Relaxed structures from a DFT study of the reaction O-H* + AlCl3 → O-AlCl2* + HCl (first ligand exchange) on hydroxylated α-Al2O3(0001), with 15.3 bridging OH per nm²

They can include metastable forms and reference structures, such as a clean host or a free molecule. Learned potentials proposed many of the starting structures, and made any amorphous part.

A slab (Al49H21O84), relaxed in r2SCAN+rVV10 with the first 35 atoms held:
154
Lattice="12.5758 0 0 -6.2879 10.891 0 0 0 22.5" pbc="T T F"
Al 0.001 0 6
Al 8.085 1.556 6
Al 3.594 3.112 6
Al -0.897 4.668 6
Al 7.187 6.224 6
Al 2.696 7.78 6
Al -1.796 9.335 6
O 11.002 0.59 6.137
O 1.299 1.069 6.137
O 3.871 1.453 6.137
O 6.511 2.146 6.137
O 9.383 2.625 6.137
O -0.621 3.009 6.137
O 2.019 3.702 6.137
O 4.892 4.181 6.137
O 7.464 4.565 6.137
O -2.472 5.258 6.137
O 0.401 5.737 6.137
O 2.972 6.121 6.137
O 5.612 6.814 6.137
O -4.091 7.293 6.137
O -1.519 7.677 6.137
O 1.121 8.369 6.137
O 3.994 8.848 6.137
O 6.565 9.233 6.137
O -3.37 9.925 6.137
O -0.498 10.404 6.137
O 2.074 10.789 6.137
Al 5.391 1.038 7.002
Al 0.899 2.594 7.002
Al 8.984 4.149 7.002
Al 4.492 5.705 7.002
Al 0.001 7.261 7.002
Al -4.491 8.817 7.002
Al 3.594 10.373 7.002
Al 2.695 0.519 7.281
Al 10.78 2.075 7.281
Al 6.289 3.631 7.28
Al 1.797 5.187 7.281
Al -2.694 6.743 7.281
Al 5.39 8.298 7.281
Al 0.899 9.854 7.281
O 4.275 0.065 8.28
O 6.789 0.559 8.278
O 9.598 0.933 8.279
O -0.216 1.621 8.28
O 2.297 2.115 8.278
O 5.106 2.489 8.279
O 7.868 3.177 8.28
O 10.382 3.671 8.278
O 0.615 4.045 8.279
O 3.377 4.733 8.28
O 5.89 5.227 8.278
O 8.699 5.601 8.279
O -1.114 6.289 8.28
O 1.399 6.783 8.278
O 4.208 7.156 8.279
O 6.97 7.845 8.28
O -3.092 8.339 8.278
O -0.283 8.712 8.279
O 2.479 9.401 8.28
O 4.992 9.894 8.278
O -4.775 10.268 8.279
Al 8.086 1.555 9.151
Al 3.595 3.11 9.151
Al -0.897 4.666 9.151
Al 7.187 6.222 9.151
Al 2.696 7.778 9.151
Al -1.795 9.334 9.151
Al -6.287 10.89 9.15
Al 5.387 1.038 9.611
Al 0.896 2.594 9.611
Al 8.981 4.15 9.611
Al 4.489 5.706 9.611
Al -0.002 7.262 9.611
Al -4.494 8.818 9.611
Al 3.59 10.373 9.611
O 8.36 0.121 10.463
O 11.186 0.478 10.467
O 1.112 0.965 10.466
O 3.869 1.677 10.463
O 6.694 2.034 10.467
O 9.197 2.52 10.466
O -0.623 3.233 10.463
O 2.203 3.59 10.468
O 4.705 4.076 10.465
O 7.462 4.789 10.463
O -2.288 5.146 10.468
O 0.214 5.632 10.466
O 2.97 6.344 10.463
O 5.796 6.701 10.467
O 8.298 7.188 10.466
O -1.521 7.9 10.463
O 1.305 8.257 10.468
O 3.807 8.744 10.466
O 6.563 9.456 10.463
O -3.187 9.813 10.468
O -0.685 10.3 10.466
Al 2.696 0.518 11.386
Al 10.78 2.073 11.386
Al 6.289 3.63 11.386
Al 1.798 5.185 11.386
Al -2.694 6.741 11.386
Al 5.391 8.297 11.386
Al 0.9 9.853 11.386
Al 12.554 0.02 11.722
Al 8.062 1.576 11.722
Al 3.571 3.132 11.722
Al -0.92 4.688 11.722
Al 7.164 6.244 11.722
Al 2.673 7.8 11.722
Al -1.819 9.356 11.722
O 6.938 0.443 12.609
H 4.822 0.6 12.648
O 9.604 1.099 12.567
O -0.423 1.542 12.628
O 2.447 1.999 12.61
H 0.33 2.156 12.649
O 5.112 2.655 12.567
O 7.662 3.097 12.628
O -2.045 3.555 12.61
H 8.415 3.712 12.649
O 0.621 4.211 12.567
O 3.17 4.654 12.628
O 6.04 5.111 12.609
H 3.923 5.269 12.649
O 8.706 5.766 12.567
O -1.321 6.209 12.628
O 1.548 6.667 12.609
H -0.568 6.824 12.649
O 4.214 7.323 12.567
O 6.763 7.765 12.628
O -2.943 8.222 12.61
H 7.517 8.38 12.649
O -0.277 8.878 12.567
O 2.272 9.321 12.628
O 5.142 9.778 12.61
H 3.024 9.936 12.649
O -4.769 10.435 12.568
O -2.219 10.877 12.628
H 7.333 0.158 13.436
H 2.846 1.712 13.435
H -1.647 3.268 13.435
H 6.437 4.824 13.435
H 1.945 6.38 13.435
H -2.546 7.936 13.436
H 5.54 9.491 13.435
H 9.772 1.357 13.472
H 5.281 2.914 13.472
H 0.788 4.471 13.472
H 8.874 6.024 13.472
H 4.382 7.582 13.472
H -0.109 9.136 13.472
H -4.602 10.696 13.472

A molecule (AlCl3), relaxed in r2SCAN+rVV10:
4
AlCl3
Al 0 -0.001 -0.001
Cl -1.962 -0.647 -0.029
Cl 1.072 -0.037 1.765
Cl 0.89 0.684 -1.736

A slab (Al50Cl3H21O84), relaxed in r2SCAN+rVV10 with the first 35 atoms held:
158
Lattice="12.5758 0 0 -6.2879 10.891 0 0 0 22.5" pbc="T T F"
Al 0.001 0 6
Al 8.085 1.556 6
Al 3.594 3.112 6
Al -0.897 4.668 6
Al 7.187 6.224 6
Al 2.696 7.78 6
Al -1.796 9.335 6
O 11.002 0.59 6.137
O 1.299 1.069 6.137
O 3.871 1.453 6.137
O 6.511 2.146 6.137
O 9.383 2.625 6.137
O -0.621 3.009 6.137
O 2.019 3.702 6.137
O 4.892 4.181 6.137
O 7.464 4.565 6.137
O -2.472 5.258 6.137
O 0.401 5.737 6.137
O 2.972 6.121 6.137
O 5.612 6.814 6.137
O -4.091 7.293 6.137
O -1.519 7.677 6.137
O 1.121 8.369 6.137
O 3.994 8.848 6.137
O 6.565 9.233 6.137
O -3.37 9.925 6.137
O -0.498 10.404 6.137
O 2.074 10.789 6.137
Al 5.391 1.038 7.002
Al 0.899 2.594 7.002
Al 8.984 4.149 7.002
Al 4.492 5.705 7.002
Al 0.001 7.261 7.002
Al -4.491 8.817 7.002
Al 3.594 10.373 7.002
Al 2.694 0.515 7.282
Al 10.778 2.072 7.282
Al 6.292 3.63 7.282
Al 1.796 5.188 7.274
Al -2.696 6.745 7.281
Al 5.393 8.299 7.281
Al 0.898 9.857 7.282
O 4.274 0.071 8.285
O 6.787 0.562 8.281
O 9.598 0.934 8.281
O -0.216 1.619 8.285
O 2.295 2.114 8.279
O 5.107 2.491 8.281
O 7.871 3.175 8.285
O 10.386 3.665 8.282
O 0.611 4.042 8.278
O 3.378 4.731 8.276
O 5.893 5.222 8.279
O 8.704 5.596 8.281
O -1.117 6.292 8.275
O 1.398 6.786 8.274
O 4.21 7.155 8.27
O 6.976 7.842 8.278
O -3.091 8.34 8.276
O -0.287 8.716 8.281
O 2.475 9.404 8.277
O 4.992 9.894 8.276
O -4.776 10.267 8.278
Al 3.598 3.108 9.137
Al -0.905 4.67 9.138
Al 2.699 7.789 9.14
Al 8.086 1.554 9.162
Al 7.197 6.221 9.156
Al -1.804 9.34 9.161
Al 6.289 10.88 9.158
Al 5.388 1.039 9.623
Al 0.89 2.569 9.6
Al 8.981 4.144 9.625
Al 4.513 5.711 9.596
Al -0.018 7.286 9.602
Al -4.488 8.81 9.619
Al 3.59 10.376 9.618
O 2.197 3.607 10.444
O 0.208 5.631 10.429
O 2.974 6.35 10.423
O 5.811 6.7 10.446
O 3.807 8.736 10.447
O 8.357 0.127 10.463
O 11.187 0.472 10.474
O 1.106 0.953 10.47
O 3.855 1.686 10.47
O 6.687 2.042 10.479
O 9.207 2.52 10.482
O -0.595 3.219 10.498
O 4.688 4.085 10.48
O 7.461 4.783 10.472
O -2.274 5.135 10.471
O 8.314 7.178 10.47
O -1.527 7.903 10.463
O 1.303 8.249 10.476
O 6.562 9.442 10.464
O -3.187 9.813 10.471
O -0.683 10.299 10.471
Al 1.797 5.226 11.209
Al 2.686 0.511 11.407
Al 10.786 2.051 11.427
Al 6.287 3.632 11.425
Al -2.681 6.736 11.415
Al 5.393 8.27 11.405
Al 0.905 9.867 11.404
Al 8.063 1.585 11.739
Al 3.575 3.134 11.701
Al -0.899 4.654 11.71
Al 7.173 6.237 11.725
Al 2.701 7.82 11.719
Al -1.804 9.354 11.738
Al 6.254 10.854 11.731
O 2.351 2.078 12.547
O -1.257 6.195 12.53
O 4.216 7.295 12.5
O 6.925 0.456 12.604
O 9.595 1.101 12.578
O 5.071 2.687 12.592
O 7.648 3.1 12.637
H 1.066 3.416 12.634
O -1.973 3.534 12.638
O 0.728 4.333 12.632
O 3.13 4.725 12.62
O 6.005 5.13 12.58
H 3.914 5.318 12.639
O 8.705 5.759 12.586
O 1.568 6.63 12.626
O 6.772 7.752 12.618
O -2.931 8.219 12.616
O -0.252 8.876 12.575
O 2.269 9.319 12.612
O 5.111 9.738 12.585
O -4.768 10.445 12.576
O -2.238 10.887 12.617
H 4.791 0.618 12.684
O -0.465 1.442 12.679
H 8.376 3.741 12.691
H 0.67 7.023 12.661
H 7.515 8.374 12.654
H 3.029 9.922 12.677
H 0.356 1.896 12.885
H 7.249 0.2 13.47
H 9.775 1.298 13.498
H 2.502 2.042 13.509
H 5.198 2.874 13.524
H -1.644 3.311 13.513
H 6.216 4.947 13.498
H 8.803 6.009 13.506
H -1.153 6.233 13.497
H 4.276 7.269 13.469
H -2.64 8.043 13.513
H -0.093 9.067 13.501
H 5.367 9.464 13.468
H -4.584 10.634 13.497
Al 1.827 5.268 14.07
Cl 1.999 3.323 15.205
Cl 0.03 6.06 15.195
Cl 3.402 6.359 15.21

A slab (Al50Cl3H21O84), relaxed in r2SCAN+rVV10 with the first 35 atoms held:
158
Lattice="12.5758 0 0 -6.2879 10.891 0 0 0 22.5" pbc="T T F"
Al 0.001 0 6
Al 8.085 1.556 6
Al 3.594 3.112 6
Al -0.897 4.668 6
Al 7.187 6.224 6
Al 2.696 7.78 6
Al -1.796 9.335 6
O 11.002 0.59 6.137
O 1.299 1.069 6.137
O 3.871 1.453 6.137
O 6.511 2.146 6.137
O 9.383 2.625 6.137
O -0.621 3.009 6.137
O 2.019 3.702 6.137
O 4.892 4.181 6.137
O 7.464 4.565 6.137
O -2.472 5.258 6.137
O 0.401 5.737 6.137
O 2.972 6.121 6.137
O 5.612 6.814 6.137
O -4.091 7.293 6.137
O -1.519 7.677 6.137
O 1.121 8.369 6.137
O 3.994 8.848 6.137
O 6.565 9.233 6.137
O -3.37 9.925 6.137
O -0.498 10.404 6.137
O 2.074 10.789 6.137
Al 5.391 1.038 7.002
Al 0.899 2.594 7.002
Al 8.984 4.149 7.002
Al 4.492 5.705 7.002
Al 0.001 7.261 7.002
Al -4.491 8.817 7.002
Al 3.594 10.373 7.002
Al 2.695 0.518 7.283
Al 10.78 2.073 7.281
Al 6.291 3.631 7.28
Al 1.797 5.187 7.28
Al -2.696 6.743 7.278
Al 5.39 8.299 7.283
Al 0.9 9.855 7.279
O 4.276 0.069 8.279
O 6.79 0.558 8.275
O 9.6 0.93 8.277
O -0.213 1.622 8.28
O 2.297 2.124 8.289
O 5.11 2.493 8.282
O 7.871 3.174 8.278
O 10.382 3.669 8.272
O 0.621 4.045 8.286
O 3.377 4.729 8.288
O 5.887 5.221 8.281
O 8.698 5.599 8.274
O -1.119 6.291 8.271
O 1.401 6.782 8.278
O 4.203 7.151 8.283
O 6.97 7.844 8.277
O -3.093 8.34 8.275
O -0.286 8.713 8.277
O 2.48 9.399 8.278
O 4.993 9.892 8.279
O -4.775 10.271 8.278
Al 3.603 3.11 9.149
Al -0.908 4.668 9.14
Al 7.189 6.221 9.149
Al -1.801 9.338 9.15
Al 0.003 0 9.156
Al 8.09 1.55 9.151
Al 2.692 7.783 9.154
Al 5.396 1.034 9.612
Al 0.898 2.595 9.619
Al 8.977 4.143 9.611
Al 4.494 5.706 9.614
Al -0.012 7.278 9.599
Al -4.494 8.816 9.612
Al 3.597 10.367 9.615
O 0.184 5.638 10.43
O 8.365 0.112 10.463
O 11.191 0.475 10.466
O 1.117 0.969 10.47
O 3.862 1.675 10.45
O 6.708 2.029 10.456
O 9.205 2.513 10.463
O -0.623 3.233 10.458
O 2.22 3.616 10.517
O 4.695 4.082 10.505
O 7.462 4.784 10.459
O -2.295 5.141 10.461
O 2.966 6.311 10.484
O 5.803 6.702 10.455
O 8.302 7.183 10.458
O -1.524 7.9 10.459
O 1.311 8.251 10.459
O 3.809 8.727 10.463
O 6.568 9.458 10.463
O -3.186 9.813 10.461
O -0.68 10.296 10.463
Al 1.716 5.213 11.321
Al 2.694 0.51 11.397
Al 10.785 2.067 11.394
Al 6.318 3.62 11.401
Al -2.699 6.738 11.389
Al 5.402 8.295 11.396
Al 0.907 9.842 11.39
Al 12.556 0.016 11.733
Al 8.074 1.565 11.723
Al 3.607 3.085 11.717
Al -0.936 4.678 11.713
Al 7.171 6.243 11.718
Al 2.697 7.792 11.738
Al -1.817 9.349 11.717
O 5.157 2.622 12.521
O 0.64 4.234 12.535
O 1.576 6.631 12.547
O 4.24 7.311 12.541
O 6.944 0.435 12.607
H 4.825 0.589 12.642
O 9.612 1.093 12.567
O -0.42 1.542 12.624
O 2.461 2.013 12.613
O 7.676 3.087 12.621
O -2.04 3.552 12.611
O 6.032 5.111 12.579
O 8.706 5.762 12.561
O -1.32 6.206 12.61
H -0.596 6.852 12.623
O 6.772 7.762 12.616
O -2.949 8.222 12.596
O -0.277 8.869 12.571
O 2.271 9.305 12.628
O 5.135 9.777 12.598
O -4.764 10.444 12.572
O -2.217 10.87 12.614
H 0.335 2.153 12.66
H 8.426 3.703 12.664
H 4.112 5.232 12.665
H 7.525 8.374 12.655
H 3.028 9.914 12.669
O 3.367 4.614 12.892
H 7.319 0.169 13.45
H 9.781 1.328 13.479
H 2.806 1.751 13.474
H 5.346 2.631 13.46
H -1.672 3.288 13.458
H 0.706 4.504 13.459
H 6.305 4.908 13.478
H 8.861 5.987 13.478
H 1.533 6.507 13.498
H 4.444 7.372 13.478
H -2.602 7.962 13.453
H -0.141 9.17 13.47
H 5.451 9.494 13.459
H -4.593 10.671 13.487
Al 3.332 4.559 14.709
Cl 3.834 2.612 15.445
Cl 1.384 5.121 15.43
Cl 4.756 5.976 15.437

A slab (Al50Cl3H21O84), relaxed in r2SCAN+rVV10 with the first 35 atoms held:
158
Lattice="12.5758 0 0 -6.2879 10.891 0 0 0 22.5" pbc="T T F"
Al 0.001 0 6
Al 8.085 1.556 6
Al 3.594 3.112 6
Al -0.897 4.668 6
Al 7.187 6.224 6
Al 2.696 7.78 6
Al -1.796 9.335 6
O 11.002 0.59 6.137
O 1.299 1.069 6.137
O 3.871 1.453 6.137
O 6.511 2.146 6.137
O 9.383 2.625 6.137
O -0.621 3.009 6.137
O 2.019 3.702 6.137
O 4.892 4.181 6.137
O 7.464 4.565 6.137
O -2.472 5.258 6.137
O 0.401 5.737 6.137
O 2.972 6.121 6.137
O 5.612 6.814 6.137
O -4.091 7.293 6.137
O -1.519 7.677 6.137
O 1.121 8.369 6.137
O 3.994 8.848 6.137
O 6.565 9.233 6.137
O -3.37 9.925 6.137
O -0.498 10.404 6.137
O 2.074 10.789 6.137
Al 5.391 1.038 7.002
Al 0.899 2.594 7.002
Al 8.984 4.149 7.002
Al 4.492 5.705 7.002
Al 0.001 7.261 7.002
Al -4.491 8.817 7.002
Al 3.594 10.373 7.002
Al 2.694 0.519 7.28
Al 10.78 2.076 7.282
Al 6.289 3.632 7.28
Al 1.796 5.185 7.283
Al -2.694 6.741 7.281
Al 5.393 8.298 7.281
Al 0.898 9.854 7.28
O 4.272 0.066 8.273
O 6.79 0.557 8.277
O 9.593 0.928 8.282
O -0.217 1.62 8.279
O 2.296 2.116 8.275
O 5.104 2.489 8.277
O 7.869 3.177 8.275
O 10.383 3.669 8.277
O 0.615 4.046 8.278
O 3.377 4.736 8.28
O 5.891 5.225 8.275
O 8.701 5.599 8.276
O -1.112 6.29 8.28
O 1.398 6.791 8.289
O 4.211 7.161 8.282
O 6.971 7.843 8.279
O -3.093 8.337 8.272
O -0.278 8.713 8.287
O 2.479 9.398 8.286
O 4.989 9.89 8.283
O -4.777 10.266 8.276
Al 8.082 1.56 9.148
Al 2.704 7.779 9.148
Al -1.806 9.333 9.144
Al 3.589 3.113 9.152
Al -0.896 4.667 9.154
Al 7.191 6.218 9.151
Al -6.285 10.889 9.154
Al 5.377 1.053 9.6
Al 0.895 2.592 9.613
Al 8.985 4.145 9.613
Al 4.497 5.7 9.613
Al 0 7.264 9.621
Al -4.498 8.811 9.612
Al 3.596 10.374 9.612
O -0.712 10.305 10.438
O 8.359 0.088 10.481
O 11.189 0.475 10.464
O 1.112 0.96 10.462
O 3.865 1.677 10.459
O 6.701 2.028 10.453
O 9.201 2.506 10.458
O -0.621 3.233 10.463
O 2.203 3.588 10.463
O 4.709 4.071 10.464
O 7.465 4.78 10.461
O -2.285 5.141 10.465
O 0.218 5.634 10.468
O 2.964 6.342 10.451
O 5.807 6.697 10.454
O 8.305 7.182 10.463
O -1.523 7.901 10.458
O 1.326 8.286 10.515
O 3.796 8.751 10.502
O 6.561 9.451 10.462
O -3.193 9.808 10.462
Al 0.824 9.885 11.329
Al 2.692 0.516 11.388
Al 10.791 2.07 11.398
Al 6.296 3.621 11.393
Al 1.797 5.173 11.394
Al -2.69 6.735 11.393
Al 5.414 8.285 11.395
Al 12.557 0.014 11.728
Al 8.083 1.57 11.719
Al 3.576 3.128 11.723
Al -0.921 4.682 11.73
Al 7.173 6.234 11.723
Al 2.713 7.752 11.714
Al -1.836 9.348 11.721
O 6.955 0.419 12.548
O 9.622 1.086 12.548
O 4.252 7.278 12.527
O -0.258 8.904 12.525
H 4.806 0.612 12.631
O -0.415 1.538 12.622
O 2.441 2 12.599
O 5.115 2.643 12.567
O 7.662 3.079 12.623
O -2.051 3.551 12.601
O 0.624 4.218 12.568
O 3.168 4.648 12.617
O 6.042 5.103 12.601
O 8.713 5.761 12.565
O -1.319 6.207 12.622
O 1.554 6.681 12.592
H -0.559 6.811 12.65
O 6.773 7.757 12.615
O -2.937 8.217 12.614
O 5.131 9.774 12.596
O -4.765 10.428 12.561
O -2.223 10.875 12.613
H 0.343 2.146 12.651
H 8.413 3.695 12.667
H 3.915 5.27 12.651
H 7.522 8.375 12.659
H 3.214 9.896 12.677
O 2.465 9.279 12.898
H 7.098 0.329 13.496
H 9.726 1.278 13.482
H 2.794 1.732 13.451
H 5.28 2.894 13.476
H -1.715 3.275 13.457
H 0.799 4.416 13.488
H 6.388 4.855 13.461
H 8.881 5.99 13.478
H 1.797 6.422 13.483
H 4.46 7.417 13.456
H -2.574 7.948 13.461
H -0.151 8.974 13.478
H 5.412 9.506 13.477
H -4.591 10.649 13.475
Al 2.411 9.226 14.719
Cl 8.409 0.335 15.429
Cl 0.766 8.034 15.383
Cl 4.244 8.419 15.48

A slab (Al49H21O84), relaxed in r2SCAN+rVV10 with the first 35 atoms held:
154
Lattice="12.5758 0 0 -6.2879 10.891 0 0 0 22.5" pbc="T T F"
Al 0.001 0 6
Al 8.085 1.556 6
Al 3.594 3.112 6
Al -0.897 4.668 6
Al 7.187 6.224 6
Al 2.696 7.78 6
Al -1.796 9.335 6
O 11.002 0.59 6.137
O 1.299 1.069 6.137
O 3.871 1.453 6.137
O 6.511 2.146 6.137
O 9.383 2.625 6.137
O -0.621 3.009 6.137
O 2.019 3.702 6.137
O 4.892 4.181 6.137
O 7.464 4.565 6.137
O -2.472 5.258 6.137
O 0.401 5.737 6.137
O 2.972 6.121 6.137
O 5.612 6.814 6.137
O -4.091 7.293 6.137
O -1.519 7.677 6.137
O 1.121 8.369 6.137
O 3.994 8.848 6.137
O 6.565 9.233 6.137
O -3.37 9.925 6.137
O -0.498 10.404 6.137
O 2.074 10.788 6.137
Al 5.39 1.038 7.002
Al 0.899 2.594 7.002
Al 8.984 4.149 7.002
Al 4.492 5.705 7.002
Al 0.001 7.261 7.002
Al -4.49 8.817 7.002
Al 3.594 10.373 7.002
Al 2.698 0.52 7.281
Al 10.78 2.076 7.279
Al 6.288 3.631 7.28
Al 1.798 5.187 7.283
Al -2.693 6.743 7.28
Al 5.388 8.296 7.281
Al 0.899 9.853 7.282
O 4.277 0.063 8.28
O 6.793 0.558 8.279
O 9.599 0.933 8.28
O -0.216 1.619 8.278
O 2.297 2.112 8.279
O 5.108 2.486 8.276
O 7.868 3.181 8.28
O 10.381 3.675 8.276
O 0.615 4.043 8.278
O 3.379 4.73 8.278
O 5.892 5.228 8.275
O 8.698 5.605 8.278
O -1.117 6.29 8.279
O 1.396 6.78 8.278
O 4.206 7.156 8.28
O 6.97 7.849 8.284
O -3.092 8.339 8.281
O -0.285 8.711 8.278
O 2.482 9.399 8.279
O 4.993 9.894 8.28
O -4.774 10.268 8.284
Al 0 0.003 9.141
Al -0.896 4.671 9.148
Al 7.185 6.224 9.145
Al 8.087 1.558 9.154
Al 3.596 3.109 9.151
Al 2.691 7.773 9.158
Al -1.791 9.333 9.151
Al 5.395 1.037 9.612
Al 0.906 2.601 9.613
Al 8.982 4.159 9.608
Al 4.478 5.7 9.615
Al 0.001 7.253 9.62
Al -4.489 8.822 9.614
Al 3.589 10.367 9.604
O -0.634 3.216 10.442
O 8.375 0.116 10.472
O 11.182 0.48 10.474
O 1.109 0.966 10.473
O 3.877 1.671 10.46
O 6.705 2.027 10.468
O 9.191 2.524 10.454
O 2.21 3.584 10.471
O 4.725 4.068 10.452
O 7.471 4.8 10.468
O -2.294 5.151 10.472
O 0.201 5.623 10.471
O 2.963 6.332 10.466
O 5.795 6.704 10.459
O 8.3 7.198 10.477
O -1.518 7.894 10.476
O 1.303 8.267 10.454
O 3.8 8.743 10.47
O 6.557 9.459 10.475
O -3.183 9.814 10.474
O -0.675 10.299 10.466
Al 2.709 0.523 11.396
Al 10.766 2.097 11.362
Al 6.305 3.628 11.384
Al -2.69 6.739 11.394
Al 5.368 8.291 11.37
Al 0.919 9.854 11.387
Al 1.793 5.165 11.481
Al 0.004 0.026 11.698
Al 8.083 1.574 11.734
Al 3.601 3.134 11.711
Al -0.877 4.654 11.706
Al 7.152 6.255 11.71
Al 2.638 7.734 11.731
Al -1.793 9.355 11.719
O 4.214 7.339 12.539
O 6.978 0.435 12.62
O 9.63 1.217 12.641
O -0.4 1.554 12.605
O 2.459 2.013 12.593
O 5.137 2.644 12.56
O 7.673 3.106 12.613
O 10.501 3.58 12.559
O 0.616 4.221 12.607
O 3.206 4.634 12.611
O 6.043 5.118 12.609
O 8.672 5.834 12.644
O -1.288 6.186 12.618
O 1.549 6.632 12.611
O 6.741 7.795 12.619
O -2.913 8.228 12.632
H 7.484 8.423 12.63
O -0.25 8.895 12.576
O 2.264 9.262 12.649
O 5.092 9.836 12.627
O -4.772 10.428 12.579
O -2.213 10.873 12.63
H 9.965 0.319 12.714
H 4.814 0.613 12.661
H 0.812 3.276 12.689
H 8.437 3.704 12.657
H 3.938 5.266 12.66
H 0.636 6.935 12.714
H 3.137 9.666 12.708
H 11.746 1.395 13.447
H 6.458 4.826 13.425
H 5.468 9.475 13.436
H 7.384 0.177 13.451
H 2.799 1.787 13.461
H 5.288 2.919 13.464
H -1.877 3.297 13.451
H -1.633 5.924 13.474
H 8.651 6.342 13.458
H 4.36 7.383 13.482
H -2.468 8.021 13.457
H -0.097 9.2 13.47
H -4.588 10.715 13.473

A slab (Al50Cl2H20O84), relaxed in r2SCAN+rVV10 with the first 35 atoms held:
156
Lattice="12.5758 0 0 -6.2879 10.891 0 0 0 22.5" pbc="T T F"
Al 0.001 0 6
Al 8.085 1.556 6
Al 3.594 3.112 6
Al -0.897 4.668 6
Al 7.187 6.224 6
Al 2.696 7.78 6
Al -1.796 9.335 6
O 11.002 0.59 6.137
O 1.299 1.069 6.137
O 3.871 1.453 6.137
O 6.511 2.146 6.137
O 9.383 2.625 6.137
O -0.621 3.009 6.137
O 2.019 3.702 6.137
O 4.892 4.181 6.137
O 7.464 4.565 6.137
O -2.472 5.258 6.137
O 0.401 5.737 6.137
O 2.972 6.121 6.137
O 5.612 6.814 6.137
O -4.091 7.293 6.137
O -1.519 7.677 6.137
O 1.121 8.369 6.137
O 3.994 8.848 6.137
O 6.565 9.233 6.137
O -3.37 9.925 6.137
O -0.498 10.404 6.137
O 2.074 10.789 6.137
Al 5.391 1.038 7.002
Al 0.899 2.594 7.002
Al 8.984 4.149 7.002
Al 4.492 5.705 7.002
Al 0.001 7.261 7.002
Al -4.491 8.817 7.002
Al 3.594 10.373 7.002
Al 2.694 0.516 7.282
Al 10.778 2.072 7.282
Al 6.292 3.63 7.281
Al 1.797 5.191 7.276
Al -2.696 6.744 7.278
Al 5.39 8.298 7.282
Al 0.901 9.855 7.281
O 4.272 0.071 8.285
O 6.787 0.56 8.28
O 9.6 0.933 8.28
O -0.214 1.621 8.285
O 2.296 2.116 8.286
O 5.107 2.49 8.285
O 7.872 3.173 8.284
O 10.385 3.664 8.279
O 0.615 4.043 8.283
O 3.381 4.726 8.276
O 5.894 5.22 8.28
O 8.702 5.595 8.279
O -1.123 6.293 8.267
O 1.4 6.787 8.273
O 4.213 7.154 8.271
O 6.974 7.842 8.278
O -3.094 8.341 8.275
O -0.29 8.718 8.278
O 2.477 9.403 8.277
O 4.992 9.894 8.278
O -4.777 10.27 8.281
Al 3.6 3.111 9.141
Al -0.911 4.672 9.138
Al 8.09 1.548 9.159
Al 7.197 6.22 9.154
Al 2.704 7.79 9.162
Al -1.806 9.339 9.157
Al 6.285 10.883 9.158
Al 5.392 1.035 9.618
Al 0.891 2.581 9.605
Al 8.982 4.139 9.621
Al 4.516 5.707 9.598
Al -0.017 7.293 9.592
Al -4.498 8.81 9.616
Al 3.591 10.365 9.624
O 0.18 5.64 10.406
O 2.986 6.331 10.416
O 8.359 0.119 10.464
O 11.188 0.475 10.477
O 1.108 0.963 10.479
O 3.855 1.682 10.474
O 6.696 2.034 10.471
O 9.208 2.517 10.481
O -0.6 3.224 10.492
O 2.214 3.613 10.472
O 4.699 4.081 10.49
O 7.464 4.78 10.468
O -2.282 5.131 10.469
O 5.812 6.693 10.453
O 8.31 7.178 10.464
O -1.528 7.904 10.457
O 1.302 8.243 10.465
O 3.798 8.73 10.459
O 6.557 9.445 10.463
O -3.191 9.812 10.467
O -0.687 10.298 10.472
Al 1.759 5.266 11.189
Al 2.681 0.506 11.388
Al 10.79 2.064 11.424
Al 6.305 3.622 11.403
Al -2.681 6.734 11.393
Al 5.373 8.268 11.403
Al 0.908 9.843 11.396
Al 8.067 1.568 11.736
Al 3.597 3.119 11.71
Al -0.894 4.681 11.719
Al 7.175 6.238 11.725
Al -1.816 9.36 11.734
Al 6.246 10.854 11.732
Al 2.644 7.754 11.782
O 0.763 4.311 12.549
O 4.227 7.294 12.512
O 4.043 0.005 12.619
O 6.934 0.438 12.606
O 9.603 1.107 12.576
O 2.374 2.07 12.605
O 5.113 2.636 12.57
O 7.66 3.094 12.631
H 1.06 3.387 12.582
O -1.961 3.551 12.64
O 6.026 5.11 12.601
O 8.721 5.754 12.566
O -1.28 6.204 12.599
O 1.599 6.54 12.587
H -0.537 6.831 12.625
O 6.772 7.751 12.618
O -2.935 8.216 12.611
H 7.524 8.363 12.645
O -0.275 8.87 12.562
O 2.255 9.3 12.626
O 5.109 9.74 12.593
O -4.766 10.444 12.562
H 4.8 0.615 12.661
O -0.465 1.443 12.685
H 8.401 3.721 12.669
H 3.033 9.881 12.67
O 3.27 4.607 12.781
H 4.066 5.187 12.755
H 0.349 1.894 12.921
H 7.287 0.162 13.455
H 9.787 1.298 13.495
H 2.662 1.847 13.496
H 5.281 2.853 13.487
H -1.622 3.339 13.514
H 6.344 4.882 13.479
H 8.883 5.981 13.482
H 4.302 7.319 13.475
H -2.57 7.948 13.458
H -0.062 9.035 13.48
H 5.38 9.457 13.469
H -4.563 10.547 13.491
Al 1.954 5.368 13.868
Cl 3.212 6.526 15.27
Cl 1.051 4.067 15.372
